Relaxed structures from a DFT study of atomic Br adsorbed on Ir(111), with a quarter layer of O in fcc hollows (2×2)

They can include metastable forms and reference structures, such as a clean host or a free molecule. Learned potentials proposed many of the starting structures, and made any amorphous part.

A slab (BrIr64O4), relaxed in rev-vdW-DF2 with the first 32 atoms held:
69
Lattice="10.9141 0 0 -5.4571 9.4519 0 0 0 25.1625" pbc="T T F"
Ir 0 1.575 5.032
Ir 2.729 1.575 5.032
Ir 5.457 1.575 5.032
Ir 8.186 1.575 5.032
Ir -1.364 3.938 5.032
Ir 1.364 3.938 5.032
Ir 4.092 3.938 5.032
Ir 6.821 3.938 5.032
Ir -2.729 6.302 5.032
Ir 0 6.302 5.032
Ir 2.729 6.302 5.032
Ir 5.457 6.302 5.032
Ir -4.092 8.664 5.032
Ir -1.364 8.664 5.032
Ir 1.364 8.664 5.032
Ir 4.092 8.664 5.032
Ir 1.364 0.788 7.26
Ir 4.092 0.788 7.26
Ir 6.821 0.788 7.26
Ir 9.55 0.788 7.26
Ir 0 3.15 7.26
Ir 2.729 3.15 7.26
Ir 5.457 3.15 7.26
Ir 8.186 3.15 7.26
Ir -1.364 5.514 7.26
Ir 1.364 5.514 7.26
Ir 4.092 5.514 7.26
Ir 6.821 5.514 7.26
Ir -2.729 7.877 7.26
Ir 0 7.877 7.26
Ir 2.729 7.877 7.26
Ir 5.457 7.877 7.26
Ir 4.095 2.364 9.442
Ir 2.732 4.722 9.438
Ir 5.461 4.722 9.442
Ir -4.088 7.088 9.442
Ir 1.365 7.09 9.44
Ir -2.728 9.45 9.442
Ir 0.006 9.448 9.439
Ir -5.451 9.451 9.438
Ir 2.729 9.45 9.44
Ir -1.363 2.375 9.469
Ir 1.363 2.363 9.459
Ir 6.826 2.363 9.459
Ir -2.714 4.718 9.463
Ir -0.008 4.719 9.469
Ir -1.362 7.085 9.458
Ir 4.095 7.087 9.459
Ir 4.095 3.938 11.632
Ir -4.091 8.662 11.632
Ir 1.367 8.662 11.634
Ir 0.067 1.589 11.696
Ir 2.676 1.606 11.708
Ir 5.507 1.603 11.705
Ir 8.115 1.594 11.696
Ir -1.361 3.936 11.711
Ir 1.386 3.873 11.696
Ir 6.8 3.868 11.7
Ir 2.788 6.335 11.705
Ir 5.393 6.338 11.705
Ir -2.678 6.356 11.7
Ir -0.052 6.355 11.696
Ir -1.363 8.607 11.705
Ir 4.093 8.598 11.705
O 4.093 0.787 12.926
O 9.547 0.781 12.909
O 1.368 5.519 12.907
O 6.814 5.518 12.904
Br -1.375 3.943 14.155

A slab (BrIr64O4), relaxed in vdW-DF2 with the first 32 atoms held:
69
Lattice="11.2731 0 0 -5.6365 9.7628 0 0 0 25.99" pbc="T T F"
Ir 0 1.627 5.198
Ir 2.818 1.627 5.198
Ir 5.637 1.627 5.198
Ir 8.455 1.627 5.198
Ir -1.409 4.068 5.198
Ir 1.409 4.068 5.198
Ir 4.227 4.068 5.198
Ir 7.045 4.068 5.198
Ir -2.818 6.509 5.198
Ir 0 6.509 5.198
Ir 2.818 6.509 5.198
Ir 5.637 6.509 5.198
Ir -4.227 8.949 5.198
Ir -1.409 8.949 5.198
Ir 1.409 8.949 5.198
Ir 4.227 8.949 5.198
Ir 1.409 0.814 7.499
Ir 4.227 0.814 7.499
Ir 7.045 0.814 7.499
Ir 9.864 0.814 7.499
Ir 0 3.254 7.499
Ir 2.818 3.254 7.499
Ir 5.637 3.254 7.499
Ir 8.455 3.254 7.499
Ir -1.409 5.695 7.499
Ir 1.409 5.695 7.499
Ir 4.227 5.695 7.499
Ir 7.045 5.695 7.499
Ir -2.818 8.136 7.499
Ir 0 8.136 7.499
Ir 2.818 8.136 7.499
Ir 5.637 8.136 7.499
Ir 0.008 -0.001 9.737
Ir 8.456 0 9.74
Ir 4.229 2.441 9.74
Ir 2.823 4.875 9.737
Ir 5.643 4.877 9.743
Ir -4.221 7.319 9.743
Ir 1.41 7.32 9.74
Ir -2.817 9.761 9.74
Ir 0.01 9.757 9.735
Ir 1.407 2.442 9.763
Ir 7.048 2.442 9.762
Ir -1.407 2.453 9.779
Ir -2.798 4.87 9.771
Ir -0.01 4.873 9.778
Ir -1.408 7.319 9.762
Ir 4.229 7.321 9.766
Ir 4.234 4.066 12.002
Ir -4.223 8.944 12.002
Ir 1.418 8.944 12.004
Ir 0.123 1.66 12.097
Ir 2.743 1.67 12.113
Ir 5.712 1.664 12.109
Ir 8.332 1.666 12.095
Ir 1.442 3.945 12.097
Ir 7.021 3.941 12.101
Ir -1.401 4.063 12.101
Ir -2.721 6.593 12.101
Ir -0.095 6.596 12.095
Ir 2.922 6.564 12.106
Ir 5.531 6.569 12.104
Ir 4.231 8.832 12.106
Ir -1.403 8.866 12.109
O 9.864 0.81 13.206
O 1.413 5.697 13.205
O 7.044 5.696 13.202
O 4.229 0.813 13.281
Br -1.407 4.067 14.629

A slab (BrIr64O4), relaxed in RPBE with the first 32 atoms held:
69
Lattice="10.9911 0 0 -5.4956 9.5186 0 0 0 25.34" pbc="T T F"
Ir 0 1.586 5.068
Ir 2.748 1.586 5.068
Ir 5.496 1.586 5.068
Ir 8.244 1.586 5.068
Ir -1.373 3.966 5.068
Ir 1.373 3.966 5.068
Ir 4.121 3.966 5.068
Ir 6.869 3.966 5.068
Ir -2.748 6.346 5.068
Ir 0 6.346 5.068
Ir 2.748 6.346 5.068
Ir 5.496 6.346 5.068
Ir -4.121 8.725 5.068
Ir -1.373 8.725 5.068
Ir 1.373 8.725 5.068
Ir 4.121 8.725 5.068
Ir 1.373 0.794 7.311
Ir 4.121 0.794 7.311
Ir 6.869 0.794 7.311
Ir 9.617 0.794 7.311
Ir 0 3.173 7.311
Ir 2.748 3.173 7.311
Ir 5.496 3.173 7.311
Ir 8.244 3.173 7.311
Ir -1.373 5.553 7.311
Ir 1.373 5.553 7.311
Ir 4.121 5.553 7.311
Ir 6.869 5.553 7.311
Ir -2.748 7.932 7.311
Ir 0 7.932 7.311
Ir 2.748 7.932 7.311
Ir 5.496 7.932 7.311
Ir 0.006 0 9.5
Ir -1.372 2.393 9.535
Ir 1.373 2.38 9.525
Ir 4.124 2.38 9.504
Ir 6.875 2.379 9.524
Ir -2.732 4.75 9.529
Ir -0.01 4.751 9.535
Ir 2.751 4.754 9.5
Ir 5.5 4.754 9.505
Ir -4.115 7.138 9.505
Ir -1.371 7.134 9.523
Ir 1.374 7.14 9.502
Ir 4.125 7.137 9.521
Ir -2.748 9.516 9.504
Ir 0.006 9.515 9.501
Ir 2.748 9.517 9.502
Ir 4.123 3.965 11.707
Ir -4.119 8.724 11.707
Ir 1.376 8.724 11.709
Ir 0.069 1.6 11.777
Ir 2.695 1.617 11.789
Ir 5.545 1.614 11.786
Ir 8.171 1.605 11.777
Ir 1.397 3.9 11.777
Ir 6.847 3.894 11.781
Ir -1.371 3.964 11.811
Ir -2.697 6.402 11.781
Ir -0.053 6.4 11.777
Ir 2.81 6.382 11.785
Ir 5.427 6.385 11.785
Ir -1.373 8.669 11.786
Ir 4.122 8.655 11.785
O 4.121 0.793 13.02
O 9.614 0.779 12.997
O 1.384 5.562 12.995
O 6.856 5.56 12.991
Br -1.385 3.971 14.282
